Relaxed structures from a DFT study of F on C's site next to P on C's site in SiC (P63mc); 4H polytype

They can include metastable forms, forms that only their symmetry keeps from distorting, and reference structures, such as a clean host or a free molecule. Many lattices were held, and may come from another functional. Learned potentials proposed many of the starting structures, and made any amorphous part.

A supercell with the defect (46 C, 1 F, 1 P and 48 Si atoms, charge +1, net moment 1 μB), relaxed in HSE06:
96
Lattice="9.2337 5.3311 0 -9.2337 5.3311 0 0 5.3311 10.0772" pbc="T T T"
Si 4.583 2.681 0.044
Si -9.228 5.339 0.013
Si -6.177 5.334 0.016
Si 0.036 5.336 0.021
Si 6.146 5.345 0.012
Si 1.554 7.998 0.029
Si -1.539 8.017 0.058
C -1.532 2.676 1.876
C 1.547 2.669 1.881
C -6.165 5.334 1.899
C -3.097 5.35 1.856
C 0.033 5.341 1.883
C 3.077 5.337 1.882
C 6.159 5.327 1.886
C -4.629 7.994 1.914
C -1.54 7.999 1.926
C 1.543 7.996 1.912
C 4.589 8.012 1.854
C 0.01 10.668 1.892
Si -1.536 4.496 2.436
Si 6.119 7.12 2.412
Si 0.025 1.773 2.488
Si -4.62 4.45 2.504
Si 1.548 4.441 2.522
Si 4.6 4.439 2.497
Si -6.161 7.105 2.533
Si -3.084 7.113 2.528
Si 0.008 7.106 2.537
Si 3.076 7.109 2.523
Si -1.515 9.773 2.504
Si 1.542 9.772 2.533
C -1.542 4.501 4.293
C 6.106 7.126 4.26
C 1.547 4.439 4.412
C -6.158 7.107 4.421
C -3.08 7.108 4.421
C 0.004 7.089 4.431
C 3.074 7.11 4.416
C -4.631 9.77 4.388
C -1.507 9.762 4.386
C 1.538 9.774 4.424
C 4.618 9.777 4.398
C 0.001 12.449 4.393
Si 7.656 8.036 4.607
Si -3.067 10.681 4.778
Si -3.081 5.331 5.019
Si -0.004 5.3 5.03
Si 3.075 5.34 5.034
Si -7.686 8.007 5.044
Si -4.613 7.998 5.036
Si -1.533 7.982 5.038
Si 1.531 7.993 5.046
Si 4.603 8.009 5.012
Si 0.007 10.673 5.045
Si 3.081 10.662 5.034
F 7.362 8.208 6.202
C -0.045 5.188 6.931
C -1.501 7.941 6.93
C -4.6 8.002 6.927
C 1.514 7.964 6.931
C 4.57 8.038 6.915
C -6.189 10.662 6.923
C 0.082 10.658 6.931
C 3.107 10.655 6.917
C 6.154 10.658 6.919
P -2.93 10.824 6.936
C 1.606 13.316 6.923
Si 1.614 11.548 7.549
Si -1.524 6.154 7.56
Si 1.483 6.169 7.555
Si -3.034 8.731 7.616
Si -6.133 8.896 7.561
Si 0.008 8.882 7.562
Si 3.042 8.901 7.556
Si 4.623 11.542 7.553
Si -4.796 11.666 7.629
Si 5.983 8.972 7.69
Si 0.054 14.05 7.683
Si -1.12 11.853 7.753
C 1.527 6.222 9.448
C -6.16 8.901 9.449
C 1.553 11.566 9.444
C 4.617 11.561 9.446
C -1.54 6.211 9.455
C -3.075 8.877 9.475
C 0 8.898 9.453
C 3.066 8.895 9.45
C 6.118 8.899 9.533
C -4.65 11.579 9.484
C -1.505 11.572 9.545
C 0.016 14.227 9.537
Si -4.635 8.005 10.062
Si -1.523 7.994 10.068
Si 1.536 8.001 10.067
Si -3.083 10.679 10.055
Si 3.081 10.67 10.072

A supercell with the defect (46 C, 1 F, 1 P and 48 Si atoms, charge +1, net moment 1 μB), relaxed in PBEsol:
96
Lattice="9.2337 5.3311 0 -9.2337 5.3311 0 0 5.3311 10.0772" pbc="T T T"
Si 0.009 0.012 0.014
Si 4.594 2.677 0.021
Si -6.173 5.332 0.015
Si 0.041 5.33 0.024
Si -1.525 8.011 0.044
Si 1.558 7.996 0.025
C -1.532 2.674 1.88
C 1.543 2.666 1.891
C -6.162 5.333 1.897
C -3.092 5.347 1.857
C 0.032 5.336 1.889
C 3.078 5.335 1.88
C 6.162 5.32 1.875
C -4.621 7.997 1.895
C -1.539 7.999 1.913
C 1.541 7.997 1.908
C 4.592 8.008 1.86
C 0.011 10.673 1.898
Si -1.535 4.486 2.45
Si 6.127 7.117 2.419
Si 0.014 1.778 2.51
Si -4.617 4.449 2.504
Si 1.55 4.439 2.526
Si 4.603 4.438 2.491
Si -6.156 7.106 2.527
Si -3.081 7.115 2.519
Si 0.008 7.104 2.533
Si 3.074 7.107 2.519
Si -1.513 9.77 2.501
Si 1.544 9.772 2.533
C -1.543 4.493 4.321
C 6.108 7.123 4.279
C 1.549 4.436 4.414
C -6.153 7.107 4.416
C -3.08 7.116 4.409
C 0.003 7.086 4.427
C 3.067 7.106 4.408
C -4.63 9.768 4.383
C -1.501 9.758 4.385
C 1.542 9.772 4.422
C 4.621 9.775 4.396
C -0.012 12.454 4.437
Si 7.638 8.039 4.685
Si -3.065 10.671 4.785
Si -3.084 5.348 5.012
Si 0.001 5.302 5.036
Si 3.077 5.338 5.033
Si -4.611 8.001 5.034
Si -1.532 7.98 5.037
Si 1.529 7.99 5.044
Si 4.589 8.003 5.002
Si 3.083 10.663 5.032
Si -7.679 8.006 5.051
Si 0.011 10.665 5.051
F 7.198 8.282 6.334
C -0.039 5.186 6.931
C -1.496 7.94 6.925
C -4.598 8.012 6.923
C 1.51 7.956 6.929
C 4.545 8.032 6.898
C 0.097 10.641 6.931
C -6.187 10.659 6.919
C 3.11 10.655 6.912
C 6.147 10.695 6.904
P -2.914 10.82 6.942
C 1.621 13.313 6.924
Si -1.519 6.159 7.555
Si 1.485 6.167 7.553
Si -3.03 8.731 7.616
Si -6.124 8.899 7.562
Si 0.009 8.873 7.564
Si 3.026 8.903 7.554
Si 5.895 9.034 7.635
Si 1.621 11.546 7.55
Si 4.613 11.556 7.551
Si -4.794 11.66 7.622
Si -1.09 11.832 7.742
Si 0.078 14.058 7.67
C -1.534 6.214 9.449
C 1.532 6.222 9.447
C -6.155 8.899 9.45
C 3.068 8.893 9.447
C 1.554 11.564 9.444
C 4.619 11.559 9.442
C -3.072 8.874 9.477
C 0.003 8.894 9.454
C 6.149 8.884 9.46
C -4.645 11.573 9.479
C -1.499 11.566 9.537
C 0.022 14.228 9.527
Si -4.63 8.002 10.066
Si -1.52 7.993 10.07
Si 1.537 7.997 10.073
Si -3.079 10.674 10.052
Si 3.084 10.667 10.071
Si 6.157 10.672 10.071

A supercell with the defect (46 C, 1 F, 1 P and 48 Si atoms, charge +1, net moment 1 μB), relaxed in RPBE:
96
Lattice="9.2337 5.3311 0 -9.2337 5.3311 0 0 5.3311 10.0772" pbc="T T T"
Si 0.008 0.012 0.014
Si 4.59 2.679 0.031
Si -6.175 5.333 0.015
Si 0.04 5.332 0.023
Si 6.153 5.342 0.001
Si -1.528 8.012 0.049
Si 1.557 7.997 0.027
C -1.531 2.675 1.879
C 1.545 2.667 1.888
C -6.163 5.333 1.897
C -3.094 5.348 1.857
C 0.034 5.338 1.887
C 3.078 5.336 1.881
C 6.162 5.321 1.879
C -4.623 7.995 1.903
C -1.539 7.998 1.919
C 1.542 7.997 1.91
C 4.591 8.01 1.858
C 0.011 10.672 1.896
Si -1.535 4.49 2.443
Si 6.124 7.117 2.415
Si 0.019 1.776 2.503
Si -4.618 4.449 2.504
Si 1.55 4.44 2.524
Si 4.603 4.438 2.494
Si -6.158 7.105 2.529
Si -3.082 7.114 2.523
Si 0.008 7.105 2.535
Si 3.074 7.107 2.52
Si -1.514 9.771 2.503
Si 1.543 9.772 2.533
C -1.542 4.498 4.309
C 6.106 7.123 4.271
C 1.548 4.437 4.413
C -6.155 7.107 4.418
C -3.08 7.114 4.413
C 0.003 7.088 4.429
C 3.069 7.107 4.411
C -4.632 9.768 4.386
C -1.503 9.759 4.386
C 1.54 9.773 4.422
C 4.62 9.776 4.396
C -0.007 12.452 4.421
Si 7.645 8.038 4.65
Si -3.066 10.675 4.784
Si -3.082 5.343 5.012
Si 0 5.302 5.035
Si 3.076 5.339 5.033
Si -7.682 8.007 5.048
Si -4.613 8 5.035
Si -1.532 7.981 5.038
Si 1.529 7.991 5.045
Si 4.594 8.004 5.003
Si 0.009 10.668 5.049
Si 3.082 10.663 5.032
F 7.268 8.25 6.289
C -0.041 5.184 6.932
C -1.497 7.94 6.927
C -4.6 8.009 6.925
C 1.512 7.958 6.93
C 4.555 8.031 6.901
C 0.089 10.647 6.93
C -6.188 10.659 6.92
C 3.108 10.655 6.913
C 6.152 10.684 6.906
P -2.917 10.821 6.942
C 1.613 13.315 6.922
Si 1.616 11.548 7.549
Si -1.519 6.158 7.556
Si 1.484 6.167 7.553
Si -3.032 8.733 7.616
Si -6.128 8.898 7.561
Si 0.008 8.877 7.563
Si 3.034 8.902 7.555
Si 4.617 11.549 7.552
Si -4.793 11.66 7.624
Si 5.908 9.024 7.662
Si -1.1 11.842 7.749
Si 0.065 14.053 7.677
C 1.53 6.222 9.447
C -6.157 8.899 9.449
C 3.067 8.894 9.448
C 1.555 11.565 9.444
C 4.619 11.559 9.443
C -1.536 6.213 9.451
C -3.073 8.875 9.477
C 0.003 8.896 9.453
C 6.141 8.887 9.488
C -4.647 11.575 9.481
C -1.503 11.566 9.543
C 0.02 14.229 9.534
Si -4.632 8.003 10.064
Si -1.521 7.993 10.068
Si 1.537 7.998 10.071
Si -3.081 10.676 10.053
Si 3.084 10.668 10.071

A supercell with the defect (46 C, 1 F, 1 P and 48 Si atoms, charge +1, net moment 1 μB), relaxed in r2SCAN:
96
Lattice="9.2337 5.3311 0 -9.2337 5.3311 0 0 5.3311 10.0772" pbc="T T T"
Si 4.584 2.682 0.045
Si -9.228 5.34 0.014
Si -6.178 5.335 0.016
Si 0.036 5.337 0.02
Si 6.146 5.347 0.012
Si 1.555 7.999 0.03
Si -1.54 8.018 0.058
C -1.532 2.677 1.875
C 1.546 2.669 1.882
C -6.166 5.333 1.898
C -3.097 5.35 1.855
C 0.034 5.341 1.882
C 3.078 5.337 1.883
C 6.158 5.328 1.885
C -4.63 7.994 1.914
C -1.541 7.999 1.926
C 1.544 7.996 1.912
C 4.59 8.012 1.854
C 0.01 10.668 1.893
Si -1.535 4.498 2.435
Si 6.12 7.12 2.411
Si 0.024 1.773 2.489
Si -4.62 4.45 2.503
Si 1.549 4.441 2.522
Si 4.601 4.439 2.498
Si -6.162 7.104 2.533
Si -3.086 7.113 2.528
Si 0.009 7.106 2.536
Si 3.076 7.108 2.522
Si -1.517 9.773 2.504
Si 1.542 9.771 2.534
C -1.542 4.502 4.292
C 6.107 7.126 4.259
C 1.548 4.44 4.412
C -6.158 7.107 4.422
C -3.08 7.108 4.421
C 0.004 7.089 4.43
C 3.075 7.11 4.416
C -4.63 9.77 4.389
C -1.506 9.763 4.386
C 1.539 9.774 4.424
C 4.618 9.776 4.398
C 0.001 12.451 4.396
Si 7.656 8.038 4.603
Si -3.066 10.682 4.78
Si -3.081 5.33 5.02
Si -0.005 5.301 5.031
Si 3.076 5.34 5.035
Si -7.684 8.009 5.046
Si -4.612 7.997 5.037
Si -1.533 7.982 5.038
Si 1.53 7.992 5.046
Si 4.603 8.009 5.012
Si 0.008 10.675 5.047
Si 3.081 10.661 5.036
F 7.349 8.217 6.199
C -0.045 5.19 6.931
C -1.5 7.94 6.928
C -4.601 7.999 6.927
C 1.515 7.964 6.931
C 4.573 8.038 6.917
C -6.189 10.662 6.924
C 0.08 10.659 6.932
C 3.106 10.654 6.918
C 6.154 10.654 6.921
P -2.934 10.82 6.935
C 1.606 13.316 6.924
Si -1.525 6.154 7.56
Si 1.483 6.17 7.556
Si -3.034 8.729 7.613
Si -6.133 8.895 7.561
Si 0.008 8.882 7.561
Si 3.043 8.9 7.557
Si 1.612 11.548 7.551
Si 4.623 11.539 7.554
Si -4.797 11.666 7.63
Si 6 8.961 7.686
Si -1.13 11.853 7.749
Si 0.052 14.049 7.683
C 1.527 6.223 9.449
C -6.159 8.901 9.449
C 1.555 11.566 9.446
C 4.616 11.561 9.446
C -1.539 6.211 9.455
C -3.074 8.876 9.473
C 0.001 8.898 9.451
C 3.066 8.895 9.451
C 6.118 8.901 9.533
C -4.65 11.579 9.485
C -1.505 11.572 9.545
C 0.017 14.227 9.538
Si -4.635 8.006 10.062
Si -1.523 7.994 10.067
Si 1.535 8.001 10.068
Si -3.084 10.678 10.055
Si 3.082 10.67 10.073
